Relaxed structures: P42/nmc ZrO2(101) on P-3m1 Tm2O2S(0001)

1 cell of ZrO2(101) on 2 of Tm2O2S(0001), with [010] along [11-20]; the film is strained by +3.0% and +1.5% in the plane and −2.0% along its normal. The learned potential PET-MAD placed the film on the substrate, for up to three pairs of terminations. DFT then relaxed up to 6 Å on each side of the interface, with the rest of the substrate held and the rest of the film rigid, and the same atoms of each slab alone.

The interface (40 O, 6 S, 12 Tm and 14 Zr atoms), relaxed in r2SCAN+rVV10:
72
Lattice="3.7054 0 0 0 6.418 0 0 0 51.84" pbc="T T F"
O 3.705 2.14 6.558
O 1.852 5.349 6.558
Tm 1.851 1.07 7.179
Tm 3.704 4.279 7.179
S 3.704 0.001 9.078
S 1.852 3.21 9.078
Tm 3.703 2.139 10.967
Tm 1.85 5.348 10.967
O 1.853 1.07 11.587
O 0 4.279 11.587
O 0 2.139 13.261
O 1.853 5.348 13.261
Tm 1.853 1.07 13.825
Tm 0 4.279 13.825
S 0 0 15.661
S 1.853 3.209 15.661
Tm 0 2.139 17.496
Tm 1.853 5.348 17.496
O 1.853 1.07 18.061
O 0 4.279 18.061
O 0 2.135 19.738
O 1.853 5.352 19.734
Tm 1.853 1.07 20.299
Tm 0 4.278 20.298
S 1.853 3.219 22.137
S 0 6.406 22.148
Tm 3.705 2.13 23.988
Tm 1.854 5.354 23.968
O 1.852 1.116 24.507
O 0.002 4.229 24.643
O 1.857 5.492 26.08
O 3.704 1.951 26.23
Zr 1.85 1.02 26.781
Zr 3.702 4.275 26.845
O 1.851 3.369 27.375
O 0.005 6.189 27.675
O 1.859 1.216 28.842
O 3.704 3.974 29.098
Zr 1.849 3.108 29.635
Zr 3.703 6.342 29.731
O 1.852 5.483 30.25
O 0.005 1.81 30.558
O 1.854 3.298 31.691
O 0.001 6.012 32.016
Zr 1.852 5.17 32.534
Zr 0.003 1.981 32.611
O 1.854 1.148 33.141
O 0.002 3.854 33.454
O 1.854 5.373 34.589
O 0.001 1.669 34.914
Zr 1.852 0.827 35.433
Zr 0.003 4.056 35.509
O 1.854 3.223 36.039
O 0.002 5.929 36.353
O 1.854 1.031 37.488
O 0.001 3.745 37.812
Zr 1.852 2.903 38.331
Zr 0.003 6.132 38.407
O 1.854 5.299 38.938
O 0.002 1.587 39.251
O 1.731 3.1 40.379
O 0.054 5.805 40.697
Zr 1.938 4.969 41.214
Zr 0.157 1.766 41.312
O 1.98 0.909 41.829
O 3.525 3.613 42.174
O 1.621 5.167 43.222
O 0.137 1.378 43.526
Zr 2.081 0.585 44.045
Zr 0.013 3.859 44.202
O 1.898 2.893 44.726
O 3.369 5.672 45.05

The strained slab of P42/nmc ZrO2(101) alone (28 O and 14 Zr atoms), relaxed in r2SCAN+rVV10:
42
Lattice="3.7054 0 0 0 6.418 0 0 0 33.6" pbc="T T F"
O 1.525 5.614 7.239
O 0.043 1.976 7.557
Zr 1.875 1.007 8.076
Zr 0.213 4.278 8.231
O 1.979 3.479 8.747
O 3.484 6.129 9.048
O 1.693 1.247 10.107
O 0.114 3.97 10.436
Zr 1.991 3.105 10.959
Zr 0.067 6.327 11.058
O 1.896 5.486 11.578
O 3.605 1.788 11.883
O 1.853 3.29 13.018
O 0 6.004 13.343
Zr 0.002 1.973 13.938
Zr 1.851 5.162 13.861
O 1.853 1.14 14.468
O 0.001 3.846 14.781
O 1.853 5.366 15.916
O 0 1.662 16.241
Zr 1.851 0.82 16.76
Zr 0.002 4.049 16.836
O 1.853 3.216 17.366
O 0.001 5.922 17.68
O 1.853 1.023 18.815
O 0 3.737 19.14
Zr 1.851 2.896 19.658
Zr 0.002 6.124 19.735
O 1.853 5.291 20.265
O 0.001 1.579 20.578
O 1.73 3.092 21.706
O 0.053 5.798 22.024
Zr 1.937 4.962 22.541
Zr 0.156 1.758 22.64
O 1.979 0.901 23.156
O 3.524 3.606 23.501
O 1.62 5.159 24.549
O 0.136 1.37 24.853
Zr 2.08 0.578 25.372
Zr 0.012 3.851 25.529
O 1.897 2.886 26.053
O 3.368 5.664 26.378
